Relaxed structures from a DFT study of Mo on Si's site at the Si core of the basal 90° Shockley partial in SiC (P63mc)

They can include metastable forms and reference structures, such as a clean host or a free molecule. Learned potentials proposed many of the starting structures, and made any amorphous part.

The defect in the dipole's cell (C448MoSi447, charge +2), relaxed in r2SCAN:
896
Lattice="19.5527 -20.1928 -1.5565 17.7566 20.1928 1.5522 0 0 12.3107" pbc="T T T"
Si 8.974 -2.387 -0.185
C 8.89 -5.505 -0.063
C 17.582 -17.964 -0.013
Si 19.376 -17.34 -0.009
C 19.456 -15.448 -0.01
Si 15.942 -14.794 -0.011
Si 21.245 -14.823 -0.011
C 15.97 -12.906 -0.011
C 21.284 -12.919 -0.013
Si 14.206 -12.275 -0.011
Si 19.512 -12.288 -0.012
Si 24.853 -12.313 -0.02
C 14.204 -10.403 -0.013
C 19.52 -10.395 -0.011
C 24.866 -10.396 -0.014
Si 12.428 -9.791 -0.014
Si 17.741 -9.766 -0.011
Si 23.083 -9.759 -0.012
Si 28.436 -9.769 -0.015
C 12.411 -7.918 -0.019
C 17.719 -7.873 -0.01
C 23.076 -7.841 -0.01
C 28.447 -7.831 -0.009
Si 8.883 -7.353 -0.035
Si 14.169 -7.283 -0.012
Si 19.485 -7.242 -0.009
Si 24.855 -7.209 -0.008
Si 30.246 -7.221 -0.014
C 14.128 -5.407 -0.009
C 19.433 -5.351 -0.008
C 24.826 -5.279 -0.006
C 30.276 -5.297 -0.014
Si 10.644 -4.887 -0.019
Si 5.412 -4.812 -0.021
Si 15.87 -4.749 -0.007
Si 21.191 -4.708 -0.008
Si 26.614 -4.668 0.03
Si 32.105 -4.698 -0.008
C 10.653 -3.056 -0.009
C 5.494 -2.926 -0.019
C 15.77 -2.857 0.001
C 21.074 -2.81 -0.009
C 32.197 -2.791 -0.009
Si 13.983 -2.254 0.003
Si 3.796 -2.238 0.011
Si 19.248 -2.196 -0.004
Si 24.554 -2.093 0.011
Si 30.44 -2.108 -0.005
C 13.781 -0.366 0.027
C 19.046 -0.311 -0.002
C 36.017 -0.303 -0.005
C 26.514 -2.679 0.13
C 4.058 -0.345 0.071
Si 5.935 0.243 0.123
Si 11.987 0.229 0.071
Si 27.15 0.553 0.42
Si 9.404 0.204 1.201
C 8.074 -3.028 1.362
Si 25.043 0.534 1.417
C 8.966 2.096 1.413
C 20.234 -17.979 1.533
C 22.121 -15.464 1.529
C 16.807 -15.432 1.527
Si 23.921 -14.851 1.522
Si 18.587 -14.807 1.527
C 13.325 -12.884 1.528
C 18.623 -12.912 1.527
C 23.954 -12.937 1.521
Si 16.857 -12.281 1.527
Si 22.178 -12.296 1.525
C 11.548 -10.412 1.526
C 16.859 -10.398 1.527
C 22.191 -10.392 1.527
C 27.54 -10.407 1.522
Si 9.772 -9.807 1.524
Si 15.083 -9.777 1.527
Si 20.407 -9.763 1.528
Si 25.761 -9.759 1.525
C 9.764 -7.944 1.511
C 15.062 -7.894 1.526
C 20.39 -7.861 1.529
C 25.763 -7.829 1.529
Si 11.528 -7.325 1.526
Si 16.821 -7.257 1.529
Si 22.163 -7.228 1.53
Si 27.551 -7.199 1.534
C 6.259 -5.456 1.516
C 11.508 -5.465 1.529
C 16.77 -5.372 1.532
C 22.116 -5.329 1.53
C 27.561 -5.259 1.544
Si 8.031 -4.877 1.457
Si 13.239 -4.787 1.529
Si 18.52 -4.727 1.532
Si 23.883 -4.678 1.538
Si 29.399 -4.664 1.535
C 2.894 -2.871 1.542
C 13.166 -2.897 1.541
C 18.406 -2.833 1.535
C 23.761 -2.779 1.541
C 29.474 -2.761 1.534
Si 6.375 -2.358 1.526
Si 11.394 -2.311 1.526
Si 16.6 -2.216 1.542
Si 21.91 -2.17 1.537
Si 33.144 -2.173 1.536
C 21.679 -0.29 1.533
C 33.368 -0.281 1.504
Si 19.874 0.334 1.542
Si 35.174 0.339 1.526
Si 29.944 0.403 1.529
C 14.378 2.178 1.55
C 19.717 2.223 1.543
Si 5.184 2.797 1.544
Si 10.75 2.756 1.515
Si 16.146 2.823 1.546
Si 21.455 2.873 1.543
Si 31.866 2.897 1.545
C 5.249 4.699 1.535
C 10.687 4.66 1.531
C 16.065 4.713 1.543
C 21.392 4.752 1.546
C 31.921 4.778 1.544
Si 7.057 5.306 1.508
Si 12.468 5.315 1.539
Si 17.833 5.358 1.543
Si 28.427 5.459 1.549
C 7.078 7.231 1.526
C 12.444 7.227 1.54
C 17.797 7.251 1.543
C 23.117 7.284 1.548
C 28.425 7.319 1.543
Si 10.655 7.85 1.538
Si 16.012 7.869 1.543
Si 21.339 7.891 1.545
Si 26.65 7.917 1.548
C 10.66 9.772 1.542
C 16.008 9.765 1.544
C 21.329 9.766 1.543
C 26.644 9.775 1.538
Si 14.233 10.399 1.544
Si 19.559 10.397 1.544
Si 24.867 10.384 1.54
C 24.867 12.25 1.535
C 14.256 12.307 1.547
C 19.574 12.287 1.544
Si 16.047 12.927 1.547
Si 21.35 12.899 1.542
C 16.103 14.823 1.55
C 21.393 14.781 1.543
Si 17.902 15.449 1.55
C 11.154 -0.421 1.592
C 1.349 -0.316 1.551
C 16.386 -0.331 1.559
Si 3.158 0.303 1.568
Si 14.562 0.285 1.583
C 3.355 2.195 1.551
C 30.085 2.287 1.559
C 24.909 2.382 1.551
Si 26.658 2.997 1.609
C 26.664 4.843 1.571
Si 23.14 5.41 1.554
C 18.014 17.346 1.556
Si 16.271 17.995 1.554
Si 27.71 -2.074 1.667
C 28.163 -0.234 1.744
C 6.747 -0.522 1.758
C 8.278 -0.527 2.472
Si 8.809 -2.358 2.906
Si 8.883 -7.34 3.045
C 8.879 -5.481 3.02
Si 10.618 -4.832 3.049
Si 24.671 -2.116 3.049
C 24.4 -0.239 3.005
C 30.824 -0.249 3.018
Si 7.942 2.718 2.971
C 7.954 4.643 3.026
C 17.577 -17.964 3.066
Si 19.372 -17.339 3.07
C 19.453 -15.447 3.067
Si 15.952 -14.78 3.067
Si 21.243 -14.822 3.066
C 15.976 -12.898 3.067
C 21.282 -12.919 3.064
Si 14.209 -12.276 3.068
Si 19.511 -12.288 3.066
Si 24.855 -12.314 3.058
C 14.206 -10.406 3.067
C 19.52 -10.395 3.067
C 24.867 -10.397 3.063
Si 12.431 -9.795 3.064
Si 17.74 -9.767 3.067
Si 23.083 -9.758 3.066
Si 28.435 -9.765 3.064
C 12.417 -7.928 3.059
C 17.718 -7.874 3.068
C 23.077 -7.843 3.067
C 28.444 -7.827 3.073
Si 14.171 -7.284 3.063
Si 19.485 -7.243 3.068
Si 24.856 -7.203 3.069
Si 30.241 -7.212 3.076
C 14.131 -5.408 3.064
C 19.432 -5.352 3.07
C 24.832 -5.285 3.068
C 30.268 -5.289 3.085
Si 5.413 -4.818 3.065
Si 15.869 -4.747 3.07
Si 21.192 -4.71 3.071
Si 32.101 -4.701 3.076
Si 26.62 -4.627 3.078
C 5.5 -2.94 3.073
C 10.575 -2.937 3.056
C 15.766 -2.854 3.078
C 21.072 -2.816 3.073
C 32.195 -2.804 3.081
C 26.573 -2.688 3.078
Si 3.791 -2.247 3.081
Si 13.974 -2.248 3.085
Si 19.249 -2.198 3.075
Si 30.437 -2.11 3.081
C 13.695 -0.366 3.14
C 3.976 -0.349 3.11
C 19.038 -0.314 3.074
C 36.007 -0.302 3.076
Si 5.769 0.241 3.146
Si 0.513 0.323 3.094
Si 17.235 0.313 3.086
Si 22.533 0.366 3.053
Si 32.575 0.365 3.054
C 6.069 2.132 3.067
C 11.659 2.12 3.086
C 17.065 2.205 3.082
C 22.349 2.248 3.081
C 32.712 2.255 3.078
Si 2.491 2.831 3.093
Si 13.448 2.782 3.09
Si 18.815 2.847 3.08
Si 24.062 2.934 3.105
Si 34.492 2.873 3.077
Si 29.281 3.004 3.095
C 13.375 4.682 3.08
C 18.737 4.732 3.081
C 24.028 4.8 3.1
C 29.3 4.85 3.083
Si 9.758 5.277 3.065
Si 15.154 5.335 3.082
Si 20.494 5.378 3.084
Si 25.779 5.447 3.108
Si 31.072 5.438 3.082
C 9.758 7.209 3.075
C 15.121 7.239 3.082
C 20.462 7.264 3.083
C 25.769 7.309 3.09
Si 7.979 7.859 3.069
Si 13.333 7.858 3.082
Si 18.681 7.88 3.082
Si 23.992 7.907 3.086
Si 29.31 7.92 3.082
C 13.334 9.766 3.083
C 18.673 9.766 3.082
C 23.984 9.77 3.08
Si 11.557 10.413 3.082
Si 16.901 10.398 3.083
Si 22.212 10.392 3.081
C 11.574 12.341 3.087
C 16.922 12.297 3.085
C 22.219 12.27 3.08
Si 13.376 12.945 3.086
Si 18.705 12.918 3.084
Si 23.992 12.869 3.074
C 13.421 14.848 3.088
C 18.759 14.807 3.087
Si 20.545 15.428 3.085
Si 15.236 15.464 3.089
C 15.343 17.364 3.092
Si 18.921 17.98 3.095
Si 11.816 0.219 3.187
C 27.526 2.378 3.15
Si 27.878 0.577 3.459
Si 8.34 0.213 4.293
C 8.059 -3.007 4.496
Si 29.982 0.543 4.476
C 8.796 2.082 4.503
C 20.233 -17.977 4.607
Si 22.041 -17.358 4.611
C 22.12 -15.462 4.603
C 16.805 -15.435 4.606
Si 18.586 -14.808 4.607
Si 23.92 -14.849 4.596
C 13.322 -12.891 4.607
C 18.623 -12.913 4.606
C 23.954 -12.936 4.597
Si 16.857 -12.281 4.607
Si 22.178 -12.296 4.602
C 11.549 -10.412 4.604
C 16.859 -10.398 4.607
C 22.191 -10.392 4.604
C 27.539 -10.407 4.599
Si 9.773 -9.808 4.599
Si 15.083 -9.775 4.605
Si 20.407 -9.762 4.605
Si 25.761 -9.757 4.603
C 9.765 -7.947 4.584
C 15.061 -7.892 4.604
C 20.392 -7.859 4.607
C 25.761 -7.827 4.607
Si 11.527 -7.323 4.589
Si 16.82 -7.257 4.606
Si 22.166 -7.225 4.607
Si 27.545 -7.184 4.612
C 6.259 -5.463 4.597
C 11.507 -5.46 4.582
C 16.769 -5.372 4.609
C 22.124 -5.323 4.608
C 27.536 -5.241 4.624
Si 8.022 -4.868 4.556
Si 13.245 -4.799 4.603
Si 18.519 -4.727 4.61
Si 23.897 -4.671 4.607
Si 29.345 -4.61 4.609
C 2.897 -2.865 4.621
C 13.18 -2.919 4.613
C 18.404 -2.834 4.613
C 23.808 -2.766 4.599
C 29.343 -2.629 4.607
Si 11.413 -2.364 4.626
Si 6.38 -2.299 4.609
Si 16.602 -2.217 4.617
Si 21.937 -2.17 4.603
Si 33.145 -2.175 4.61
C 1.365 -0.316 4.641
C 16.399 -0.331 4.624
C 21.686 -0.292 4.581
C 33.367 -0.283 4.607
Si 14.588 0.287 4.64
Si 19.878 0.332 4.602
Si 35.17 0.339 4.618
Si 25.109 0.394 4.601
C 3.37 2.19 4.635
C 14.394 2.181 4.623
C 19.715 2.222 4.617
C 24.955 2.285 4.633
C 30.141 2.389 4.623
Si 10.681 2.684 4.599
Si 5.204 2.782 4.628
Si 16.154 2.826 4.621
Si 21.452 2.871 4.618
Si 31.897 2.94 4.618
C 10.654 4.62 4.61
C 5.256 4.689 4.615
C 16.069 4.715 4.62
C 21.39 4.752 4.621
C 26.661 4.833 4.65
C 31.94 4.807 4.619
Si 7.064 5.293 4.588
Si 12.45 5.295 4.616
Si 17.835 5.359 4.62
Si 23.135 5.42 4.627
Si 28.426 5.45 4.632
C 7.08 7.224 4.604
C 12.435 7.216 4.618
C 17.798 7.252 4.621
C 23.114 7.29 4.624
C 28.425 7.314 4.624
Si 10.653 7.851 4.614
Si 16.013 7.87 4.62
Si 21.338 7.893 4.622
Si 26.651 7.915 4.627
C 10.658 9.774 4.619
C 16.009 9.765 4.621
C 21.328 9.767 4.62
C 26.643 9.772 4.616
Si 14.233 10.401 4.621
Si 19.558 10.397 4.621
Si 24.869 10.386 4.617
C 14.255 12.31 4.624
C 19.574 12.286 4.622
C 24.868 12.254 4.612
Si 16.047 12.928 4.624
Si 21.35 12.898 4.62
C 16.103 14.823 4.627
C 21.392 14.779 4.622
Si 17.901 15.45 4.627
C 18.013 17.349 4.633
Si 16.268 17.995 4.632
Si 27.392 -2.058 4.677
C 6.595 -0.402 4.688
Si 3.186 0.299 4.667
Si 26.664 2.98 4.678
C 11.023 -0.534 4.835
C 26.89 -0.233 4.797
C 9.482 -0.555 5.513
Si 8.974 -2.387 5.971
C 17.582 -17.965 6.142
Si 19.376 -17.34 6.147
C 19.456 -15.448 6.145
Si 15.941 -14.794 6.145
Si 21.245 -14.823 6.144
C 15.969 -12.906 6.144
C 21.284 -12.92 6.142
Si 14.205 -12.275 6.144
Si 19.512 -12.288 6.144
Si 24.853 -12.312 6.135
C 14.203 -10.404 6.143
C 19.52 -10.395 6.144
C 24.866 -10.396 6.141
Si 12.428 -9.791 6.142
Si 17.741 -9.766 6.144
Si 23.083 -9.758 6.143
Si 28.435 -9.766 6.139
C 12.411 -7.918 6.137
C 17.719 -7.873 6.145
C 23.076 -7.843 6.146
C 28.444 -7.829 6.146
Si 8.883 -7.353 6.12
Si 14.169 -7.283 6.143
Si 19.486 -7.242 6.145
Si 24.855 -7.202 6.145
Si 30.241 -7.212 6.137
C 8.89 -5.505 6.092
C 14.128 -5.407 6.146
C 19.433 -5.351 6.147
C 30.266 -5.29 6.134
Si 10.644 -4.887 6.136
Si 5.412 -4.812 6.134
Si 15.87 -4.749 6.149
Si 21.193 -4.708 6.145
Si 32.094 -4.694 6.143
C 10.653 -3.057 6.146
C 5.494 -2.926 6.136
C 21.077 -2.811 6.141
C 32.175 -2.786 6.138
Si 19.252 -2.197 6.148
Si 30.398 -2.108 6.12
C 24.227 -0.259 6.104
C 36.017 -0.303 6.15
C 30.648 -0.219 6.079
Si 22.477 0.357 6.128
Si 32.512 0.375 6.125
C 11.686 2.122 6.141
Si 7.953 2.722 6.09
C 7.958 4.646 6.125
Si 9.759 5.281 6.144
Si 7.979 7.86 6.146
C 24.829 -5.282 6.152
Si 26.616 -4.625 6.182
C 15.769 -2.858 6.156
Si 13.983 -2.254 6.158
Si 3.796 -2.238 6.166
Si 24.63 -2.109 6.165
C 13.781 -0.366 6.182
C 4.058 -0.345 6.227
C 19.048 -0.312 6.152
Si 11.987 0.229 6.226
Si 0.507 0.324 6.168
Si 17.23 0.313 6.165
C 6.1 2.141 6.183
C 17.062 2.205 6.162
C 22.34 2.248 6.152
C 32.7 2.256 6.156
C 27.513 2.354 6.229
Si 13.46 2.795 6.153
Si 18.815 2.844 6.158
Si 24.056 2.94 6.154
Si 34.488 2.87 6.158
Si 29.27 2.951 6.176
C 13.38 4.689 6.155
C 18.737 4.73 6.159
C 24.025 4.803 6.159
C 29.292 4.817 6.17
Si 15.157 5.339 6.157
Si 20.494 5.377 6.16
Si 25.779 5.445 6.182
Si 31.065 5.427 6.16
C 9.759 7.212 6.152
C 15.123 7.24 6.158
C 20.462 7.263 6.161
C 25.769 7.308 6.168
Si 13.334 7.857 6.156
Si 18.681 7.88 6.16
Si 23.992 7.906 6.163
Si 29.31 7.921 6.16
C 13.335 9.765 6.158
C 18.673 9.765 6.16
C 23.984 9.769 6.157
Si 11.558 10.41 6.158
Si 16.901 10.398 6.16
Si 22.212 10.392 6.159
C 11.577 12.331 6.163
C 16.922 12.297 6.162
C 22.219 12.27 6.158
Si 13.376 12.944 6.164
Si 18.705 12.918 6.162
Si 23.993 12.866 6.153
C 13.424 14.846 6.167
C 18.759 14.808 6.164
Si 20.546 15.43 6.163
Si 15.236 15.464 6.166
C 15.345 17.363 6.17
Si 18.923 17.981 6.175
C 26.566 -2.685 6.25
Si 5.936 0.243 6.278
Si 27.162 0.546 6.52
Si 9.404 0.204 7.356
C 8.074 -3.028 7.518
Si 8.031 -4.877 7.612
Si 25.066 0.543 7.554
C 8.966 2.096 7.568
C 20.234 -17.979 7.688
C 22.121 -15.464 7.684
C 16.806 -15.433 7.683
Si 23.921 -14.851 7.677
Si 18.587 -14.807 7.683
C 13.324 -12.887 7.684
C 18.623 -12.912 7.682
C 23.954 -12.937 7.676
Si 16.856 -12.281 7.682
Si 22.178 -12.296 7.68
C 11.548 -10.413 7.682
C 16.859 -10.399 7.682
C 22.191 -10.393 7.682
C 27.54 -10.407 7.677
Si 9.772 -9.807 7.679
Si 15.083 -9.777 7.682
Si 20.406 -9.763 7.683
Si 25.761 -9.76 7.679
C 9.765 -7.944 7.667
C 15.062 -7.895 7.681
C 20.39 -7.861 7.685
C 25.763 -7.83 7.684
Si 11.528 -7.325 7.681
Si 16.821 -7.258 7.684
Si 22.162 -7.229 7.683
Si 27.551 -7.201 7.688
C 6.259 -5.456 7.671
C 11.508 -5.465 7.684
C 16.77 -5.372 7.687
C 22.115 -5.33 7.686
C 27.561 -5.262 7.701
Si 13.239 -4.787 7.684
Si 18.52 -4.727 7.686
Si 23.881 -4.679 7.682
Si 29.399 -4.666 7.686
C 2.894 -2.871 7.697
C 13.166 -2.897 7.696
C 18.406 -2.833 7.688
C 23.759 -2.78 7.683
C 29.474 -2.765 7.693
Si 6.375 -2.358 7.681
Si 11.394 -2.311 7.681
Si 16.6 -2.216 7.696
Si 21.912 -2.171 7.683
Si 33.144 -2.174 7.674
Si 27.705 -2.082 7.715
C 11.154 -0.421 7.747
C 1.349 -0.316 7.706
C 16.386 -0.331 7.713
C 21.682 -0.291 7.683
C 33.366 -0.281 7.657
Si 3.158 0.303 7.723
Si 14.562 0.285 7.738
Si 19.876 0.333 7.694
Si 35.173 0.339 7.68
Si 29.941 0.4 7.673
C 3.355 2.195 7.706
C 14.378 2.178 7.705
C 19.717 2.223 7.697
C 30.083 2.285 7.714
C 24.904 2.388 7.708
Si 5.184 2.797 7.699
Si 10.75 2.757 7.67
Si 16.146 2.823 7.7
Si 21.456 2.873 7.692
Si 31.864 2.897 7.699
C 5.249 4.699 7.69
C 10.687 4.66 7.686
C 16.065 4.713 7.697
C 21.392 4.752 7.7
C 26.664 4.842 7.732
C 31.92 4.777 7.699
Si 7.057 5.307 7.663
Si 12.467 5.315 7.694
Si 17.833 5.358 7.698
Si 23.14 5.411 7.704
Si 28.425 5.459 7.704
C 7.078 7.231 7.682
C 12.443 7.227 7.696
C 17.797 7.251 7.698
C 23.117 7.284 7.702
C 28.425 7.319 7.699
Si 10.655 7.851 7.693
Si 16.012 7.869 7.698
Si 21.339 7.891 7.699
Si 26.65 7.917 7.704
C 10.659 9.773 7.696
C 16.008 9.764 7.699
C 21.329 9.766 7.698
C 26.644 9.775 7.694
Si 14.233 10.399 7.698
Si 19.559 10.397 7.699
Si 24.867 10.384 7.695
C 24.867 12.25 7.69
C 14.256 12.307 7.701
C 19.574 12.287 7.7
Si 16.047 12.927 7.701
Si 21.35 12.899 7.697
C 16.103 14.822 7.703
C 21.393 14.78 7.698
Si 17.901 15.449 7.704
C 18.014 17.346 7.71
Si 16.271 17.995 7.706
Si 26.655 2.993 7.756
C 6.747 -0.522 7.913
C 28.158 -0.241 7.879
C 8.278 -0.527 8.627
Si 8.809 -2.358 9.061
Si 7.942 2.718 9.127
C 17.578 -17.964 9.221
Si 19.372 -17.339 9.225
C 19.453 -15.447 9.222
Si 15.951 -14.782 9.223
Si 21.243 -14.822 9.221
C 15.975 -12.899 9.222
C 21.282 -12.919 9.22
Si 14.208 -12.277 9.224
Si 19.511 -12.288 9.221
Si 24.855 -12.315 9.213
C 14.206 -10.407 9.222
C 19.519 -10.395 9.222
C 24.867 -10.397 9.219
Si 12.431 -9.795 9.22
Si 17.74 -9.768 9.222
Si 23.083 -9.76 9.221
Si 28.436 -9.769 9.218
C 12.417 -7.928 9.215
C 17.718 -7.875 9.223
C 23.075 -7.843 9.223
C 28.447 -7.831 9.227
Si 8.883 -7.34 9.201
Si 14.171 -7.284 9.218
Si 19.484 -7.244 9.223
Si 24.855 -7.212 9.222
Si 30.246 -7.222 9.228
C 8.879 -5.481 9.175
C 14.131 -5.408 9.219
C 19.431 -5.352 9.226
C 24.826 -5.285 9.225
C 30.278 -5.299 9.233
Si 5.413 -4.818 9.22
Si 10.618 -4.832 9.204
Si 15.869 -4.747 9.226
Si 21.189 -4.71 9.223
Si 26.613 -4.671 9.223
Si 32.112 -4.706 9.226
C 5.5 -2.94 9.228
C 10.575 -2.937 9.211
C 15.766 -2.854 9.233
C 21.067 -2.815 9.222
C 32.218 -2.809 9.227
C 26.519 -2.689 9.199
Si 3.791 -2.247 9.236
Si 13.974 -2.248 9.24
Si 19.245 -2.197 9.227
Si 24.603 -2.1 9.195
Si 30.48 -2.113 9.203
C 19.036 -0.314 9.227
C 36.007 -0.302 9.23
C 24.395 -0.228 9.155
C 30.822 -0.25 9.172
Si 0.513 0.323 9.249
Si 17.234 0.314 9.24
Si 22.518 0.374 9.201
Si 32.578 0.365 9.208
C 6.069 2.132 9.222
C 11.66 2.12 9.241
C 17.064 2.206 9.237
C 22.343 2.253 9.236
C 32.712 2.254 9.232
Si 2.492 2.831 9.248
Si 13.448 2.782 9.245
Si 18.814 2.848 9.233
Si 24.054 2.946 9.249
Si 34.492 2.873 9.232
Si 29.282 2.997 9.25
C 7.954 4.643 9.181
C 13.375 4.682 9.236
C 18.737 4.732 9.236
C 29.296 4.843 9.239
Si 9.758 5.277 9.22
Si 15.154 5.335 9.237
Si 20.494 5.379 9.237
Si 31.071 5.435 9.237
C 9.758 7.209 9.23
C 15.122 7.239 9.237
C 20.462 7.264 9.238
C 25.769 7.309 9.247
Si 7.979 7.859 9.224
Si 13.334 7.858 9.237
Si 18.681 7.88 9.237
Si 23.992 7.907 9.241
Si 29.31 7.919 9.238
C 13.334 9.766 9.238
C 18.673 9.766 9.237
C 23.984 9.77 9.235
Si 11.557 10.413 9.235
Si 16.901 10.398 9.238
Si 22.211 10.392 9.236
C 11.574 12.34 9.238
C 16.922 12.297 9.24
C 22.219 12.27 9.236
Si 13.376 12.945 9.238
Si 18.704 12.918 9.239
Si 23.992 12.869 9.229
C 13.422 14.848 9.237
C 18.759 14.807 9.242
Si 20.545 15.428 9.24
Si 15.236 15.464 9.241
C 15.343 17.364 9.241
Si 18.921 17.98 9.25
C 13.695 -0.366 9.295
C 3.975 -0.349 9.265
Si 5.769 0.241 9.301
Si 11.816 0.22 9.342
C 27.522 2.363 9.312
C 24.025 4.806 9.255
Si 25.778 5.448 9.263
Si 27.885 0.554 9.585
Si 8.34 0.213 10.448
Si 29.983 0.534 10.635
C 9.766 -7.946 10.739
Si 11.527 -7.323 10.745
C 11.507 -5.459 10.737
Si 8.022 -4.868 10.711
C 8.059 -3.007 10.651
C 21.677 -0.289 10.734
C 8.796 2.082 10.658
Si 7.064 5.293 10.743
C 20.233 -17.977 10.763
Si 22.041 -17.358 10.766
C 22.12 -15.463 10.759
C 16.805 -15.435 10.761
Si 18.586 -14.809 10.762
Si 23.92 -14.85 10.752
C 13.321 -12.893 10.762
C 18.623 -12.913 10.761
C 23.954 -12.936 10.752
Si 16.856 -12.281 10.762
Si 22.178 -12.296 10.758
C 11.549 -10.413 10.758
C 16.859 -10.398 10.762
C 22.191 -10.392 10.76
C 27.54 -10.408 10.755
Si 9.773 -9.808 10.754
Si 15.083 -9.775 10.76
Si 20.407 -9.762 10.761
Si 25.761 -9.761 10.758
C 15.061 -7.892 10.759
C 20.391 -7.859 10.762
C 25.763 -7.826 10.762
Si 16.82 -7.257 10.762
Si 22.164 -7.226 10.762
Si 27.552 -7.201 10.767
C 6.259 -5.463 10.752
C 16.769 -5.372 10.764
C 22.12 -5.325 10.763
C 27.547 -5.231 10.777
Si 13.246 -4.798 10.759
Si 18.519 -4.727 10.765
Si 23.887 -4.673 10.761
Si 29.385 -4.646 10.764
C 2.897 -2.865 10.777
C 13.18 -2.919 10.768
C 18.404 -2.833 10.768
C 23.782 -2.765 10.752
C 29.454 -2.672 10.759
Si 11.413 -2.364 10.781
Si 6.379 -2.299 10.764
Si 16.601 -2.216 10.772
Si 21.91 -2.168 10.756
Si 33.156 -2.175 10.765
Mo 27.439 -2.08 10.831
C 6.595 -0.402 10.843
C 1.364 -0.316 10.797
C 16.399 -0.331 10.779
C 33.368 -0.283 10.762
Si 3.185 0.299 10.822
Si 14.588 0.288 10.795
Si 19.869 0.334 10.757
Si 35.172 0.339 10.773
Si 25.04 0.437 10.755
C 3.37 2.19 10.79
C 14.394 2.181 10.778
C 19.711 2.223 10.772
C 24.939 2.304 10.788
C 30.14 2.38 10.777
Si 10.681 2.684 10.754
Si 5.204 2.782 10.783
Si 16.154 2.826 10.776
Si 21.447 2.875 10.773
Si 31.898 2.936 10.773
Si 26.661 2.975 10.833
C 10.654 4.62 10.765
C 5.256 4.689 10.771
C 16.069 4.715 10.775
C 21.388 4.754 10.777
C 26.66 4.828 10.805
C 31.938 4.804 10.775
Si 12.45 5.294 10.771
Si 17.835 5.359 10.775
Si 23.133 5.423 10.783
Si 28.425 5.447 10.788
C 7.08 7.223 10.759
C 12.436 7.216 10.773
C 17.799 7.252 10.776
C 23.113 7.292 10.78
C 28.424 7.311 10.779
Si 10.653 7.85 10.769
Si 16.013 7.87 10.775
Si 21.337 7.894 10.777
Si 26.65 7.916 10.782
C 10.66 9.773 10.773
C 16.009 9.765 10.776
C 21.328 9.768 10.776
C 26.643 9.773 10.772
Si 14.233 10.401 10.776
Si 19.558 10.398 10.776
Si 24.868 10.386 10.773
C 14.255 12.31 10.778
C 19.573 12.287 10.778
C 24.868 12.254 10.767
Si 16.047 12.928 10.778
Si 21.349 12.899 10.775
C 16.102 14.824 10.78
C 21.392 14.779 10.777
Si 17.901 15.451 10.781
C 18.013 17.349 10.787
Si 16.268 17.995 10.784
C 11.023 -0.534 10.991
C 26.814 -0.215 10.954
C 9.482 -0.555 11.668
C 30.652 -0.222 12.239
Si 7.953 2.722 12.246
C 24.207 -0.248 12.261
Si 0.508 0.324 12.323
Si 17.228 0.313 12.322
Si 22.452 0.365 12.287
Si 32.517 0.375 12.282
C 6.1 2.141 12.339
C 11.686 2.122 12.297
C 17.062 2.205 12.318
C 22.334 2.252 12.309
C 32.701 2.255 12.311
Si 13.461 2.795 12.308
Si 18.814 2.845 12.315
Si 24.049 2.948 12.316
Si 29.275 2.947 12.332
Si 34.489 2.87 12.314
C 7.958 4.646 12.281
C 13.38 4.689 12.311
C 18.737 4.731 12.315
C 24.023 4.806 12.317
C 29.291 4.813 12.324
Si 9.759 5.281 12.3
Si 15.157 5.339 12.312
Si 20.494 5.378 12.317
Si 25.778 5.446 12.336
Si 31.065 5.425 12.316
C 9.759 7.211 12.307
C 15.123 7.24 12.313
C 20.462 7.263 12.317
C 25.768 7.308 12.322
Si 7.979 7.858 12.302
Si 13.335 7.857 12.311
Si 18.681 7.88 12.316
Si 23.992 7.906 12.319
Si 29.31 7.92 12.315
C 13.336 9.764 12.313
C 18.673 9.766 12.316
C 23.984 9.77 12.313
Si 11.56 10.407 12.314
Si 16.9 10.398 12.316
Si 22.211 10.392 12.314
C 11.58 12.329 12.318
C 16.921 12.297 12.317
C 22.219 12.27 12.313
Si 13.379 12.942 12.319
Si 18.704 12.918 12.317
Si 23.993 12.866 12.308
C 13.428 14.845 12.323
C 18.758 14.809 12.319
Si 20.546 15.43 12.318
Si 15.24 15.463 12.322
C 15.35 17.362 12.325
Si 18.922 17.981 12.33
C 27.516 2.34 12.38
